Relaxed surfaces of Ba9Ga8C48 (P-6m2)

Miller indices refer to the conventional cell with roughly a = 8.6 Å, c = 15.3 Å. A slab's termination, or an adsorbate's site, needn't be the most stable one. Unless it was free, the lattice is the bulk crystal's, which may come from another functional.

A (10-11) slab (18 Ba, 96 C and 16 Ga atoms), relaxed in r2SCAN+rVV10 with the first 45 atoms held:
130
Lattice="8.6032 0 0 4.3016 17.0436 0 0 0 28.17" pbc="T T F"
Ba 2.147 6.366 12.338
Ba 6.456 6.366 12.338
Ga 4.302 3.636 12.394
Ga 8.603 3.636 12.394
C 2.865 9.362 12.413
C 5.738 9.362 12.413
C 7.171 9.369 12.417
C 10.036 9.369 12.417
C 5.733 14.946 12.372
C 11.473 14.946 12.372
C 7.168 14.954 12.377
C 10.038 14.954 12.377
Ga 2.151 3.093 13.511
Ga 6.453 3.093 13.511
C 3.581 8.765 13.5
C 5.022 8.765 13.5
C 7.889 8.826 13.536
C 9.317 8.826 13.536
C 5.02 14.406 13.483
C 7.885 14.404 13.489
C 9.322 14.404 13.489
C 12.187 14.406 13.483
Ba 4.302 0.362 13.569
Ba 8.603 0.365 13.566
C 2.861 8.22 14.622
C 5.743 8.22 14.622
C 7.173 8.275 14.649
C 10.033 8.275 14.649
C 5.738 13.871 14.604
C 7.171 13.863 14.601
C 10.036 13.863 14.601
C 11.468 13.871 14.604
Ga 2.151 2.008 15.745
Ga 6.452 2.008 15.745
Ba 4.302 4.735 15.694
Ba 8.603 4.736 15.69
C 3.581 7.674 15.744
C 5.022 7.674 15.744
Ba 4.302 10.529 15.745
C 7.889 13.319 15.72
C 9.317 13.319 15.72
C 3.581 13.385 15.745
C 5.022 13.385 15.745
C 7.89 7.74 15.771
C 9.317 7.74 15.771
Ba 8.603 14.313 7.407
C 1.508 0.047 7.99
C 2.807 0.017 7.966
C 5.796 0.017 7.966
C 7.095 0.047 7.99
C 5.785 11.992 8.292
C 11.422 11.992 8.292
C 7.105 12.055 8.272
C 10.102 12.055 8.272
Ba 4.302 8.404 8.697
Ba 8.603 8.419 8.717
Ga 2.146 5.907 9.117
Ga 6.457 5.907 9.117
C 5.008 16.631 9.068
C 12.198 16.631 9.068
C 7.893 16.659 9.09
C 9.314 16.659 9.09
C 3.595 11.335 9.283
C 5.008 11.335 9.283
C 7.886 11.375 9.278
C 9.32 11.375 9.278
Ba 2.152 2.347 9.793
Ba 6.451 2.347 9.793
Ga 8.603 5.041 10.101
Ga 4.302 5.06 10.094
C 5.736 16.085 10.184
C 7.161 16.105 10.199
C 10.046 16.105 10.199
C 11.47 16.085 10.184
C 2.864 10.645 10.305
C 5.739 10.645 10.305
C 7.174 10.66 10.302
C 10.033 10.66 10.302
C 3.587 9.977 11.344
C 5.016 9.977 11.344
C 5.014 15.498 11.272
C 7.888 15.519 11.289
C 9.319 15.519 11.289
C 12.192 15.498 11.272
C 7.891 9.997 11.353
C 9.316 9.997 11.353
C 7.172 12.802 16.846
C 10.035 12.802 16.846
Ga 4.302 1.403 16.934
C 2.86 7.177 16.872
C 5.743 7.177 16.872
C 7.168 7.189 16.877
C 10.039 7.189 16.877
C 5.745 12.856 16.865
C 11.462 12.856 16.865
Ga 8.603 1.419 16.953
Ba 6.425 15.734 17.087
Ba 10.781 15.734 17.087
C 3.587 6.597 17.967
C 5.016 6.597 17.967
C 7.889 6.608 17.968
C 9.318 6.608 17.968
C 7.883 12.32 17.994
C 9.323 12.32 17.994
C 3.586 12.493 18.049
C 5.017 12.493 18.049
C 2.861 5.936 19.008
C 5.743 5.936 19.008
C 7.161 5.937 19.009
C 10.045 5.937 19.009
Ga 4.302 0.093 19.21
C 7.122 11.926 19.165
C 10.085 11.926 19.165
Ga 8.603 0.163 19.31
C 5.715 12.184 19.255
C 11.492 12.184 19.255
Ba 2.161 2.865 19.466
Ba 6.442 2.865 19.466
C 7.947 5.207 19.949
C 9.259 5.207 19.949
C 3.644 5.204 19.955
C 4.959 5.204 19.955
C 7.971 11.438 20.174
C 9.235 11.438 20.174
Ga 6.443 16.538 20.369
Ga 10.764 16.538 20.369
C 3.613 12.349 20.467
C 4.99 12.349 20.467
Ba 8.603 14.134 20.846
Ba 4.302 14.492 21.947
